Relaxed structures: Pm-3m CsBr(110) on P-3m1 Mg3Sb2(10-11)

6 cells of CsBr(110) on 4 of Mg3Sb2(10-11), with [001] along [2-1-1-3]; the film is strained by +0.6% and −3.8% in the plane and +1.2% along its normal. The learned potential PET-MAD placed the film on the substrate, for up to three pairs of terminations. DFT then relaxed up to 6 Å on each side of the interface, with the rest of the substrate held and the rest of the film rigid, and the same atoms of each slab alone.

The interface (36 Br, 36 Cs, 84 Mg and 56 Sb atoms), relaxed in r2SCAN+rVV10:
212
Lattice="2.2795 8.2143 0 -15.9567 8.2143 0 0 0 53.76" pbc="T T F"
Mg -0.003 1.534 6.5
Mg -11.401 9.749 6.5
Mg -6.842 9.749 6.5
Mg -2.283 9.749 6.5
Sb -2.283 3.074 6.869
Sb -13.68 11.288 6.869
Sb -9.121 11.288 6.869
Sb -4.562 11.288 6.869
Sb -11.401 7.112 7.511
Sb -6.842 7.112 7.511
Sb -2.282 7.113 7.511
Sb -13.68 15.327 7.511
Mg -9.119 5.121 7.554
Mg -4.56 5.121 7.554
Mg -0.001 5.121 7.554
Mg -11.398 13.335 7.554
Mg -13.681 8.589 8.35
Mg -9.122 8.589 8.35
Mg -4.563 8.589 8.35
Mg -0.004 8.589 8.35
Mg -2.277 3.335 9.701
Mg -13.675 11.549 9.701
Mg -9.116 11.549 9.701
Mg -4.557 11.549 9.701
Sb -9.12 4.881 10.427
Sb -4.561 4.881 10.427
Sb -0.001 4.881 10.427
Sb -11.399 13.095 10.427
Mg -11.394 6.996 10.634
Mg -6.835 6.996 10.634
Mg -2.276 6.996 10.634
Mg -13.673 15.21 10.634
Sb -13.677 9.008 11.133
Sb -9.118 9.008 11.133
Sb -4.559 9.008 11.133
Sb 0 9.008 11.133
Mg 0 2.308 11.803
Mg -11.398 10.523 11.803
Mg -6.839 10.523 11.803
Mg -2.28 10.523 11.803
Mg -9.118 5.255 13.19
Mg -4.559 5.255 13.19
Mg 0 5.255 13.19
Mg -11.398 13.469 13.19
Sb -11.398 6.769 13.861
Sb -6.839 6.769 13.861
Sb -2.28 6.769 13.861
Sb -13.677 14.983 13.861
Mg -13.677 8.838 14.228
Mg -9.118 8.838 14.228
Mg -4.559 8.838 14.228
Mg 0 8.838 14.228
Sb -4.559 2.692 14.595
Sb 0 2.692 14.595
Sb -11.398 10.906 14.595
Sb -6.839 10.906 14.595
Mg -6.839 4.206 15.266
Mg -2.28 4.206 15.266
Mg -13.677 12.42 15.266
Mg -9.118 12.42 15.266
Mg -11.398 7.153 16.652
Mg -6.839 7.153 16.652
Mg -2.28 7.153 16.652
Mg -13.677 15.367 16.652
Sb -13.677 8.667 17.323
Sb -9.118 8.667 17.323
Sb -4.559 8.667 17.323
Sb 0 8.667 17.323
Mg -4.559 2.521 17.69
Mg 0 2.521 17.69
Mg -11.398 10.735 17.69
Mg -6.839 10.735 17.69
Sb -6.839 4.589 18.057
Sb -2.28 4.589 18.057
Sb -13.677 12.804 18.057
Sb -9.118 12.804 18.057
Mg -9.118 6.104 18.728
Mg -4.559 6.104 18.728
Mg 0 6.104 18.728
Mg -11.398 14.318 18.728
Mg -13.677 9.05 20.114
Mg -9.118 9.05 20.114
Mg -4.559 9.05 20.114
Mg 0 9.05 20.114
Sb -4.559 2.35 20.785
Sb 0 2.35 20.785
Sb -11.398 10.565 20.785
Sb -6.839 10.565 20.785
Mg -6.839 4.419 21.152
Mg -2.28 4.419 21.152
Mg -13.677 12.633 21.152
Mg -9.118 12.633 21.152
Sb -9.118 6.487 21.519
Sb -4.559 6.487 21.519
Sb 0 6.487 21.519
Sb -11.398 14.702 21.519
Mg -11.398 8.002 22.19
Mg -6.839 8.002 22.19
Mg -2.28 8.002 22.19
Mg -13.677 16.216 22.19
Mg -4.559 2.734 23.577
Mg 0 2.734 23.577
Mg -11.398 10.948 23.577
Mg -6.839 10.948 23.577
Sb -13.678 12.465 24.201
Sb -6.844 4.242 24.337
Sb -2.308 4.216 24.298
Sb -9.11 12.476 24.289
Mg -4.61 6.251 24.742
Mg -11.346 14.519 24.697
Mg -0.011 6.217 24.78
Sb 0.036 0.174 24.904
Mg -9.113 6.247 24.871
Sb -11.329 8.397 24.91
Sb -2.335 8.325 24.956
Sb -6.851 8.384 25.009
Mg -2.304 1.609 25.602
Mg -13.625 9.909 25.639
Mg -4.566 9.914 25.722
Mg -9.12 9.986 25.75
Mg -13.519 12.892 26.961
Mg -2.441 4.569 27.094
Mg -9.155 12.918 27.106
Mg -6.851 4.608 27.181
Mg -11.329 8.286 27.741
Mg -13.73 16.217 27.697
Mg -2.364 7.932 27.818
Sb -11.386 14.537 27.827
Sb -0.023 5.956 27.861
Mg -6.905 8.154 27.91
Sb -9.131 6.14 28.022
Mg 0.051 3.183 28.172
Sb -4.586 5.959 28.224
Sb -2.236 1.704 28.402
Sb -13.492 10.231 28.425
Sb -4.605 10.169 28.53
Sb -9.297 10.383 28.572
Mg -11.616 12.126 29.234
Mg -4.423 3.2 29.307
Mg -6.908 11.722 29.284
Cs -11.573 6.429 31.572
Br -12.538 12.985 31.587
Cs 0.863 7.677 31.664
Br -3.883 2.502 31.826
Cs -0.222 3.578 31.859
Br -7.046 11.849 31.89
Cs -6.038 5.212 31.979
Br -2.46 6.375 32.087
Br -8.211 7.773 32.149
Cs -4.799 8.994 32.071
Br -13.973 8.974 32.204
Cs -10.516 10.237 32.253
Br -0.883 1.539 34.945
Br 0.379 5.632 34.923
Cs -3.09 4.314 34.99
Cs -8.822 5.66 35.028
Cs -1.945 8.384 35.012
Cs -13.377 11.082 35.029
Br -4.242 11.145 35.002
Br -9.923 12.497 34.963
Cs -12.221 15.197 35.009
Br -5.381 7.019 35.109
Br -11.089 8.339 35.138
Cs -7.634 9.758 35.086
Br -3.67 2.219 38.07
Cs -0.251 3.587 38.07
Cs -5.95 4.957 38.07
Cs -11.648 6.326 38.07
Br -2.53 6.326 38.07
Br -8.229 7.695 38.07
Cs 0.889 7.695 38.07
Br -13.928 9.064 38.07
Cs -4.81 9.064 38.07
Cs -10.509 10.433 38.07
Br -7.089 11.802 38.07
Br -12.788 13.171 38.07
Br -0.821 1.534 41.125
Cs -3.1 4.272 41.125
Cs -8.799 5.641 41.125
Br 0.319 5.641 41.125
Br -5.38 7.01 41.125
Br -11.079 8.379 41.125
Cs -1.96 8.379 41.125
Cs -7.659 9.748 41.125
Cs -13.358 11.117 41.125
Br -4.24 11.117 41.125
Br -9.939 12.486 41.125
Cs -12.218 15.224 41.125
Br -3.677 2.214 44.192
Cs -0.24 3.596 44.188
Cs -5.938 4.965 44.188
Cs -11.637 6.334 44.188
Br -2.537 6.321 44.192
Br -8.236 7.69 44.192
Cs 0.9 7.703 44.188
Br -13.935 9.059 44.192
Cs -4.799 9.072 44.188
Cs -10.497 10.441 44.188
Br -7.096 11.797 44.192
Br -12.795 13.166 44.192
Br -0.824 1.532 47.247
Cs -3.102 4.272 47.233
Cs -8.801 5.641 47.233
Br 0.316 5.639 47.247
Br -5.383 7.008 47.247
Br -11.082 8.377 47.247
Cs -1.962 8.379 47.233
Cs -7.661 9.748 47.233
Cs -13.36 11.117 47.233
Br -4.244 11.116 47.247
Br -9.942 12.485 47.247
Cs -12.22 15.224 47.233

The strained slab of Pm-3m CsBr(110) alone (36 Br and 36 Cs atoms), relaxed in r2SCAN+rVV10:
72
Lattice="2.2795 8.2143 0 -15.9567 8.2143 0 0 0 28.8" pbc="T T F"
Br -3.682 2.225 6.741
Cs -11.656 6.327 6.747
Br -2.532 6.336 6.743
Br -8.238 7.698 6.74
Br -13.939 9.066 6.744
Br -7.096 11.808 6.742
Br -12.794 13.176 6.742
Cs -0.255 3.595 6.761
Cs -5.951 4.96 6.755
Cs 0.886 7.702 6.761
Cs -4.82 9.07 6.757
Cs -10.512 10.443 6.782
Br -0.825 1.534 9.798
Cs -3.102 4.268 9.815
Cs -8.803 5.636 9.813
Br 0.32 5.64 9.797
Br -5.382 7.01 9.802
Br -11.082 8.377 9.8
Cs -1.962 8.377 9.815
Cs -7.657 9.747 9.816
Cs -13.359 11.113 9.815
Br -4.244 11.116 9.802
Br -9.941 12.487 9.805
Cs -12.219 15.219 9.816
Br -3.668 2.213 12.884
Cs -0.249 3.582 12.884
Cs -5.948 4.952 12.884
Cs -11.647 6.321 12.884
Br -2.528 6.321 12.884
Br -8.227 7.69 12.884
Cs 0.891 7.69 12.884
Br -13.926 9.059 12.884
Cs -4.808 9.059 12.884
Cs -10.507 10.428 12.884
Br -7.088 11.797 12.884
Br -12.786 13.166 12.884
Br -0.819 1.529 15.939
Cs -3.098 4.267 15.939
Cs -8.797 5.636 15.939
Br 0.321 5.636 15.939
Br -5.378 7.005 15.939
Br -11.077 8.374 15.939
Cs -1.959 8.374 15.939
Cs -7.657 9.743 15.939
Cs -13.356 11.112 15.939
Br -4.238 11.112 15.939
Br -9.937 12.481 15.939
Cs -12.216 15.219 15.939
Br -3.675 2.209 19.006
Cs -0.238 3.591 19.002
Cs -5.936 4.96 19.002
Cs -11.635 6.329 19.002
Br -2.535 6.316 19.006
Br -8.234 7.685 19.006
Cs 0.902 7.698 19.002
Br -13.933 9.054 19.006
Cs -4.797 9.067 19.002
Cs -10.495 10.436 19.002
Br -7.095 11.792 19.006
Br -12.793 13.161 19.006
Cs -3.1 4.266 22.047
Cs -8.799 5.636 22.047
Cs -1.96 8.374 22.047
Cs -7.659 9.743 22.047
Cs -13.358 11.112 22.047
Cs -12.218 15.219 22.047
Br -0.822 1.527 22.06
Br 0.317 5.634 22.06
Br -5.381 7.003 22.06
Br -11.08 8.372 22.06
Br -4.242 11.111 22.06
Br -9.941 12.479 22.06
